Relaxed structures: I4/mmm In(001) on P42/n Nb3Si(100)

10 cells of In(001) on 2 of Nb3Si(100), with [3-10] along [010]; the film is strained by −0.7% and −2.4% in the plane and +3.6% along its normal. The learned potential PET-MAD placed the film on the substrate, for up to three pairs of terminations. DFT then relaxed up to 6 Å on each side of the interface, with the rest of the substrate held and the rest of the film rigid, and the same atoms of each slab alone.

The interface (In50Nb72Si24), relaxed in r2SCAN+rVV10:
146
Lattice="0 10.2065 0 -10.3842 0 0 0 0 40.32" pbc="T T F"
Nb -8.978 5.128 7.278
Nb -3.786 5.128 7.278
Si -6.375 5.225 7.538
Si -1.183 5.225 7.538
Nb -7.689 2.365 7.994
Nb -2.497 2.365 7.994
Nb -10.309 7.729 8.007
Nb -5.117 7.729 8.007
Si -6.549 9.987 8.366
Si -1.357 9.987 8.366
Nb -10.25 3.151 8.589
Nb -5.058 3.151 8.589
Nb -7.719 7.219 8.761
Nb -2.527 7.219 8.761
Nb -9.116 10.125 9.106
Nb -3.924 10.125 9.106
Nb -7.646 4.259 9.786
Nb -2.454 4.259 9.786
Nb -10.281 5.968 9.863
Nb -5.088 5.968 9.863
Si -8.898 2.072 10.442
Si -3.706 2.072 10.442
Nb -6.343 1.455 10.479
Nb -1.151 1.455 10.479
Si -9.047 8.114 10.83
Si -3.855 8.114 10.83
Nb -6.452 8.748 10.77
Nb -1.26 8.748 10.77
Nb -10.22 4.066 11.555
Nb -5.028 4.066 11.555
Nb -7.657 6.013 11.687
Nb -2.465 6.013 11.687
Nb -9.197 0.131 12.128
Nb -4.005 0.131 12.128
Nb -7.713 2.922 12.615
Nb -2.521 2.922 12.615
Si -6.645 0.287 12.773
Si -1.452 0.287 12.773
Nb -10.309 7.043 12.856
Nb -5.117 7.043 12.856
Nb -7.863 8.266 13.597
Nb -2.671 8.266 13.597
Si -6.336 4.817 13.679
Si -1.144 4.817 13.679
Nb -5.267 2.181 13.838
Nb -0.075 2.181 13.838
Nb -8.965 4.937 14.288
Nb -3.773 4.937 14.288
Nb -5.364 9.342 14.789
Nb -0.172 9.342 14.789
Nb -7.961 0.99 14.913
Nb -2.768 0.99 14.913
Si -9.241 7.202 15.491
Si -4.048 7.202 15.491
Nb -6.612 6.593 15.612
Nb -1.42 6.593 15.612
Nb -6.612 3.614 15.944
Nb -1.42 3.614 15.944
Si -9.241 3.005 16.064
Si -4.048 3.005 16.064
Nb -2.752 9.227 16.646
Nb -7.95 9.23 16.657
Nb -5.366 0.855 16.781
Nb -0.17 0.858 16.796
Nb -8.974 5.263 17.267
Nb -3.784 5.256 17.27
Nb -0.042 8.037 17.743
Si -6.352 5.401 17.845
Si -1.148 5.392 17.847
Nb -5.244 8.035 17.755
Nb -7.872 1.948 17.965
Nb -2.684 1.929 17.951
Nb -10.341 3.157 18.679
Nb -5.157 3.152 18.687
Si -6.665 9.916 18.811
Si -1.468 9.892 18.805
Nb -7.722 7.311 18.928
Nb -2.516 7.297 18.884
Nb -9.212 10.106 19.441
Nb -4.023 10.111 19.392
Nb -7.642 4.287 19.837
Nb -2.442 4.279 19.841
Nb -5.087 6.011 20
Nb -10.262 6.074 19.991
Si -3.709 2.152 20.531
Nb -1.126 1.467 20.635
Si -8.913 2.171 20.555
Nb -6.327 1.485 20.693
Si -3.868 8.041 20.931
Si -9.077 8.159 21.064
Nb -6.463 8.736 21.12
Nb -1.293 8.77 21.14
Nb -10.253 4.095 21.672
Nb -5.014 4.058 21.734
Nb -7.632 6.135 21.709
Nb -2.461 5.999 21.782
In -3.864 0.075 22.352
In -8.517 0.33 22.508
In -2.331 3.218 22.802
In -7.636 3.444 22.779
In -5.118 6.645 23.039
In -10.261 6.674 23.058
In -0.986 0.516 23.56
In -5.369 1.946 23.793
In -2.526 8 23.861
In -7.286 8.322 24.106
In -9.782 3.137 24.739
In -4.094 4.538 24.87
In -1.312 5.326 25.605
In -8.908 0.336 25.689
In -8.741 6.389 25.741
In -2.471 1.835 26
In -5.681 0.331 26.116
In -6.844 3.761 26.063
In -4.653 7.539 26.056
In -1.211 8.878 26.221
In -0.387 0.592 28.341
In -7.656 1.612 28.341
In -4.541 2.633 28.341
In -1.426 3.654 28.341
In -8.694 4.674 28.341
In -5.579 5.695 28.341
In -2.464 6.716 28.341
In -9.733 7.736 28.341
In -6.618 8.757 28.341
In -3.502 9.778 28.341
In -5.579 0.584 30.741
In -2.463 1.605 30.741
In -9.732 2.626 30.741
In -6.617 3.646 30.741
In -3.502 4.667 30.741
In -0.387 5.688 30.741
In -7.656 6.708 30.741
In -4.54 7.729 30.741
In -1.425 8.75 30.741
In -8.694 9.77 30.741
In -0.386 0.59 33.154
In -7.655 1.611 33.154
In -4.54 2.631 33.154
In -1.425 3.652 33.154
In -8.694 4.673 33.154
In -5.579 5.693 33.154
In -2.463 6.714 33.154
In -9.732 7.734 33.154
In -6.617 8.755 33.154
In -3.502 9.776 33.154

The strained slab of I4/mmm In(001) alone (In50), relaxed in r2SCAN+rVV10:
50
Lattice="0 10.2065 0 -10.3842 0 0 0 0 23.04" pbc="T T F"
In -0.377 0.581 6.777
In -7.646 1.601 6.777
In -4.53 2.622 6.777
In -1.415 3.642 6.777
In -8.684 4.663 6.777
In -5.569 5.684 6.777
In -2.454 6.704 6.777
In -9.723 7.725 6.777
In -6.607 8.746 6.777
In -3.492 9.766 6.777
In -5.569 0.58 9.181
In -2.454 1.6 9.181
In -9.723 2.621 9.181
In -6.607 3.642 9.181
In -3.492 4.662 9.181
In -0.377 5.683 9.181
In -7.646 6.703 9.181
In -4.531 7.724 9.181
In -1.415 8.745 9.181
In -8.684 9.765 9.181
In -0.377 0.581 11.519
In -7.646 1.601 11.519
In -4.53 2.622 11.519
In -1.415 3.643 11.519
In -8.684 4.663 11.519
In -5.569 5.684 11.519
In -2.453 6.705 11.519
In -9.722 7.725 11.519
In -6.607 8.746 11.519
In -3.492 9.767 11.519
In -5.568 0.573 13.919
In -2.453 1.594 13.919
In -9.722 2.615 13.919
In -6.606 3.635 13.919
In -3.491 4.656 13.919
In -0.376 5.676 13.919
In -7.645 6.697 13.919
In -4.53 7.718 13.919
In -1.414 8.739 13.919
In -8.683 9.759 13.919
In -0.376 0.579 16.332
In -7.645 1.599 16.332
In -4.529 2.62 16.332
In -1.414 3.641 16.332
In -8.683 4.662 16.332
In -5.568 5.682 16.332
In -2.453 6.703 16.332
In -9.722 7.723 16.332
In -6.606 8.744 16.332
In -3.491 9.765 16.332

The interface (In50Nb72Si24), relaxed in r2SCAN+rVV10:
146
Lattice="0 10.2065 0 -10.3842 0 0 0 0 40.32" pbc="T T F"
Nb -7.636 2.009 7.188
Nb -2.444 2.009 7.188
Si -6.551 9.774 7.531
Si -1.359 9.774 7.531
Nb -10.3 3.524 7.708
Nb -5.108 3.524 7.708
Nb -7.572 7.163 8.015
Nb -2.38 7.163 8.015
Nb -9.1 9.966 8.235
Nb -3.908 9.966 8.235
Nb -7.609 4.218 8.785
Nb -2.417 4.218 8.785
Nb -10.273 6.196 8.852
Nb -5.081 6.196 8.852
Si -9.007 2.075 9.422
Si -3.814 2.075 9.422
Nb -6.424 1.449 9.493
Nb -1.232 1.449 9.493
Nb -6.392 8.712 9.937
Nb -1.199 8.712 9.937
Si -8.942 8.094 10.032
Si -3.75 8.094 10.032
Nb -10.221 4.125 10.603
Nb -5.029 4.125 10.603
Nb -7.628 5.949 10.733
Nb -2.436 5.949 10.733
Nb -9.171 0.168 11.181
Nb -3.979 0.168 11.181
Nb -7.724 2.913 11.672
Nb -2.532 2.913 11.672
Si -6.626 0.296 11.833
Si -1.434 0.296 11.833
Nb -10.308 7.037 11.945
Nb -5.116 7.037 11.945
Si -6.336 4.817 12.744
Si -1.144 4.817 12.744
Nb -7.863 8.266 12.662
Nb -2.671 8.266 12.662
Nb -5.267 2.181 12.902
Nb -0.075 2.181 12.902
Nb -8.965 4.937 13.353
Nb -3.773 4.937 13.353
Nb -5.364 9.342 13.853
Nb -0.172 9.342 13.853
Nb -7.961 0.99 13.978
Nb -2.768 0.99 13.978
Si -9.241 7.202 14.556
Si -4.048 7.202 14.556
Nb -6.612 6.593 14.677
Nb -1.42 6.593 14.677
Nb -6.612 3.614 15.008
Nb -1.42 3.614 15.008
Si -9.241 3.005 15.129
Si -4.048 3.005 15.129
Nb -7.961 9.217 15.707
Nb -2.768 9.217 15.707
Nb -5.364 0.865 15.832
Nb -0.172 0.865 15.832
Nb -8.965 5.269 16.332
Nb -3.773 5.269 16.332
Nb -5.242 8.008 16.804
Nb -0.055 8.013 16.781
Si -6.335 5.41 16.946
Si -1.135 5.412 16.946
Nb -7.856 1.911 16.999
Nb -2.658 1.933 17.005
Nb -10.303 3.166 17.722
Nb -5.094 3.195 17.75
Si -6.642 9.863 17.834
Si -1.448 9.868 17.838
Nb -2.532 7.303 18.024
Nb -7.722 7.29 18.065
Nb -3.986 10.099 18.44
Nb -9.185 10.013 18.459
Nb -7.643 4.248 18.933
Nb -2.407 4.253 18.936
Nb -10.226 6.116 19.103
Nb -5.043 6.065 19.11
Nb -6.324 1.479 19.615
Si -8.893 2.068 19.578
Si -3.711 2.131 19.649
Nb -1.158 1.455 19.663
Si -3.831 8.211 20.153
Nb -6.475 8.768 20.169
Nb -1.255 8.758 20.184
Si -9.033 8.165 20.285
Nb -10.279 3.901 20.707
Nb -5.049 4.021 20.842
Nb -2.477 5.99 20.841
Nb -7.682 5.929 20.919
Nb -3.833 0.338 21.499
Nb -9.037 0.364 21.494
Nb -7.634 2.941 21.727
Nb -2.399 2.929 21.819
Si -6.438 0.468 21.993
In -5.159 6.781 22.043
Si -1.211 0.476 22.075
In -10.307 6.375 22.242
In -2.361 8.114 22.892
In -7.849 8.121 22.961
In -5.044 2.525 23.317
In -10.206 3.024 23.415
In -3.253 5.127 23.581
In -7.015 5.005 23.75
In -4.898 9.21 24.029
In -7.884 1.465 24.327
In -10.075 9.676 24.376
In -2.577 1.287 24.491
In -0.277 6.558 25.296
In -1.603 3.835 25.75
In -2.296 8.869 25.842
In -4.639 6.286 25.924
In -7.683 7.123 25.898
In -8.667 3.908 26.087
In -5.257 3.021 26.186
In -6.48 10.092 26.273
In -4.34 0.955 28.332
In -7.455 1.976 28.332
In -0.186 2.996 28.332
In -3.302 4.017 28.332
In -6.417 5.038 28.332
In -9.532 6.058 28.332
In -2.263 7.079 28.332
In -5.379 8.1 28.332
In -8.494 9.12 28.332
In -1.225 10.141 28.332
In -9.533 0.948 30.732
In -2.264 1.968 30.732
In -5.379 2.989 30.732
In -8.494 4.01 30.732
In -1.225 5.03 30.732
In -4.341 6.051 30.732
In -7.456 7.072 30.732
In -0.187 8.092 30.732
In -3.302 9.113 30.732
In -6.417 10.134 30.732
In -4.341 0.953 33.145
In -7.456 1.974 33.145
In -0.187 2.995 33.145
In -3.302 4.015 33.145
In -6.418 5.036 33.145
In -9.533 6.056 33.145
In -2.264 7.077 33.145
In -5.379 8.098 33.145
In -8.494 9.118 33.145
In -1.226 10.139 33.145

The interface (In50Nb72Si24), relaxed in r2SCAN+rVV10:
146
Lattice="0 10.2065 0 -10.3842 0 0 0 0 40.32" pbc="T T F"
Nb -5.397 9.158 7.274
Nb -0.205 9.158 7.274
Nb -7.88 1.026 7.372
Nb -2.688 1.026 7.372
Si -9.013 7.131 7.623
Si -3.821 7.131 7.623
Nb -6.378 6.682 7.822
Nb -1.186 6.682 7.822
Si -9.329 3.021 8.148
Si -4.137 3.021 8.148
Nb -6.716 3.577 8.304
Nb -1.524 3.577 8.304
Nb -7.935 9.243 8.842
Nb -2.743 9.243 8.842
Nb -5.326 0.808 8.965
Nb -0.134 0.808 8.965
Nb -8.963 5.234 9.37
Nb -3.771 5.234 9.37
Nb -5.237 7.991 9.92
Nb -0.045 7.991 9.92
Si -6.326 5.416 10.041
Si -1.134 5.416 10.041
Nb -7.862 1.947 10.138
Nb -2.67 1.947 10.138
Nb -10.318 3.165 10.866
Nb -5.126 3.165 10.866
Si -6.618 9.918 10.979
Si -1.426 9.918 10.979
Nb -7.72 7.284 11.103
Nb -2.528 7.284 11.103
Nb -9.185 10.045 11.579
Nb -3.993 10.045 11.579
Nb -7.622 4.248 12.036
Nb -2.43 4.248 12.036
Nb -10.212 6.093 12.183
Nb -5.02 6.093 12.183
Si -8.932 2.099 12.76
Si -3.74 2.099 12.76
Nb -6.369 1.49 12.881
Nb -1.176 1.49 12.881
Nb -6.369 8.717 13.213
Nb -1.176 8.717 13.213
Si -8.932 8.108 13.334
Si -3.74 8.108 13.334
Nb -10.212 4.114 13.912
Nb -5.02 4.114 13.912
Nb -7.616 5.968 14.036
Nb -2.424 5.968 14.036
Nb -9.208 0.166 14.537
Nb -4.016 0.166 14.537
Nb -7.713 2.922 14.987
Nb -2.521 2.922 14.987
Si -6.645 0.287 15.145
Si -1.452 0.287 15.145
Nb -10.309 7.043 15.228
Nb -5.117 7.043 15.228
Nb -7.863 8.266 15.969
Nb -2.671 8.266 15.969
Si -6.336 4.817 16.052
Si -1.144 4.817 16.052
Nb -5.267 2.181 16.21
Nb -0.075 2.181 16.21
Nb -8.973 4.914 16.705
Nb -3.78 4.939 16.684
Nb -5.363 9.325 17.146
Nb -0.171 9.315 17.128
Nb -7.978 1.028 17.278
Nb -2.794 1.016 17.279
Si -9.203 7.178 17.883
Si -3.997 7.205 17.89
Nb -6.585 6.568 18.004
Nb -1.389 6.569 18.024
Nb -6.668 3.64 18.337
Nb -1.458 3.623 18.305
Si -4.107 3.036 18.434
Si -9.285 3.025 18.486
Nb -7.967 9.262 18.995
Nb -2.756 9.297 19.024
Nb -5.387 0.873 19.119
Nb -0.188 0.857 19.094
Nb -9.054 5.267 19.72
Nb -3.843 5.254 19.67
Nb -5.281 8.057 20.006
Nb -0.102 8.125 19.977
Nb -7.895 1.893 20.307
Nb -2.733 1.95 20.263
Si -1.231 5.289 20.329
Si -6.362 5.407 20.344
Nb -0.052 2.758 21.09
Nb -5.199 3.014 21.087
Nb -2.557 7.47 21.105
Si -6.632 9.883 21.148
Nb -7.756 7.441 21.205
Si -1.418 10.074 21.24
Nb -9.177 9.973 21.688
Nb -4.04 9.984 21.734
In -8.004 4.306 22.288
In -3.198 4.892 22.464
In -10.294 6.757 22.553
In -5.141 7.303 22.891
In -6.777 1.428 23.148
In -2.778 2.009 23.156
In -2.114 8.563 23.744
In -9.92 1.428 23.896
In -0.542 4.202 23.894
In -8.089 8.263 24.028
In -5.574 4.09 24.098
In -4.591 0.157 24.7
In -8.236 3.437 25.644
In -2.998 4.906 25.732
In -6.558 6.418 25.729
In -0.18 9.336 25.8
In -7.472 0.248 25.915
In -9.986 6.221 25.923
In -1.892 1.903 26.041
In -3.752 7.963 26.18
In -10.025 0.94 28.262
In -6.91 1.961 28.262
In -3.795 2.982 28.262
In -0.679 4.002 28.262
In -7.948 5.023 28.262
In -4.833 6.044 28.262
In -1.718 7.064 28.262
In -8.987 8.085 28.262
In -5.871 9.106 28.262
In -2.756 10.126 28.262
In -4.832 0.933 30.662
In -1.717 1.954 30.662
In -8.986 2.974 30.662
In -5.871 3.995 30.662
In -2.756 5.016 30.662
In -10.024 6.036 30.662
In -6.909 7.057 30.662
In -3.794 8.078 30.662
In -0.679 9.098 30.662
In -7.948 10.119 30.662
In -10.024 0.939 33.075
In -6.909 1.959 33.075
In -3.794 2.98 33.075
In -0.679 4.001 33.075
In -7.947 5.021 33.075
In -4.832 6.042 33.075
In -1.717 7.062 33.075
In -8.986 8.083 33.075
In -5.871 9.104 33.075
In -2.755 10.124 33.075
